Relaxed crystal structures

Ga3AsSe3 (Pc), relaxed in r2SCAN+rVV10:
{"group": "Pc", "cell": {"a": 6.758, "b": 7.83, "c": 6.73, "beta": 108.82}, "sites": [["Ga", "2a", 0.4769, 0.1272, 0.002], ["Ga", "2a", 0.0192, 0.3708, -0.0001], ["Ga", "2a", 0.5, 0.3716, 0.5], ["Se", "2a", 0.1129, 0.1195, 0.8636], ["Se", "2a", 0.6418, 0.1176, 0.3854], ["Se", "2a", 0.1203, 0.3552, 0.3849], ["As", "2a", 0.6336, 0.373, 0.882]]}

Ga3AsS3 (Cmc21), relaxed in r2SCAN+rVV10:
{"group": "Cmc2_1", "cell": {"a": 7.548, "b": 13.208, "c": 6.227}, "sites": [["Ga", "4a", 0, 0.5899, 0.992], ["Ga", "8b", 0.2684, 0.3326, 0.0143], ["S", "4a", 0, 0.0819, 0.3969], ["S", "8b", 0.2599, 0.3327, 0.3912], ["As", "4a", 0, 0.5863, 0.3815]]}

Ga3AsS3 (Cc), relaxed in r2SCAN+rVV10:
{"group": "Cc", "cell": {"a": 7.658, "b": 15.142, "c": 6.541, "beta": 125.26}, "sites": [["Ga", "4a", 0.528, 0.0588, 0.53], ["Ga", "4a", 0.9732, 0.178, 0.9782], ["Ga", "4a", 0.49, 0.187, 0.9872], ["S", "4a", 0.8797, 0.0541, 0.761], ["S", "4a", 0.3717, 0.0601, 0.7505], ["S", "4a", 0.8609, 0.1866, 0.244], ["As", "4a", 0.3609, 0.184, 0.2476]]}

SbAsI6 (R3), relaxed in r2SCAN+rVV10:
{"group": "R3", "cell": {"a": 7.298, "c": 20.379}, "sites": [["As", "3a", 0, 0, 0.196], ["Sb", "3a", 0, 0, 0.851], ["I", "9b", 0.3237, 0.3166, 0.1044], ["I", "9b", 0.6437, 0.6578, 0.9398]]}

Ga3AsS3 (Cm), relaxed in r2SCAN+rVV10:
{"group": "Cm", "cell": {"a": 7.455, "b": 7.572, "c": 6.57, "beta": 125.93}, "sites": [["Ga", "2a", 0.5, 0, 0], ["Ga", "4b", 0.5034, 0.2409, 0.4855], ["As", "2a", 0.3174, 0, 0.2002], ["S", "2a", 0.8844, 0, 0.2472], ["S", "4b", 0.8892, 0.2472, 0.7505]]}

Ga3AsS3 (Pmn21), relaxed in r2SCAN+rVV10:
{"group": "Pmn2_1", "cell": {"a": 7.543, "b": 6.442, "c": 6.216}, "sites": [["Ga", "2a", 0, 0.1707, 0.5], ["Ga", "4b", 0.2428, 0.3308, -0.0116], ["As", "2a", 0, 0.118, 0.8812], ["S", "2a", 0, 0.8295, 0.3617], ["S", "4b", 0.2523, 0.3314, 0.3654]]}

Ga3AsS3 (Cm), relaxed in r2SCAN+rVV10:
{"group": "Cm", "cell": {"a": 12.445, "b": 7.57, "c": 6.533, "beta": 89.81}, "sites": [["Ga", "2a", 0.996, 0.5, 0.832], ["Ga", "4b", 0.0021, 0.2465, 0.3315], ["Ga", "2a", 0.2576, 0.5, 0.1887], ["Ga", "4b", 0.2498, 0.2339, 0.6649], ["S", "2a", 0.1904, 0, 0.8336], ["As", "2a", 0.1893, 0.5, 0.8383], ["S", "4b", 0.1895, 0.2437, 0.3318], ["S", "2a", 0.4357, 0, 0.1704], ["As", "2a", 0.4481, 0.5, 0.1278], ["S", "4b", 0.4377, 0.2501, 0.6658]]}
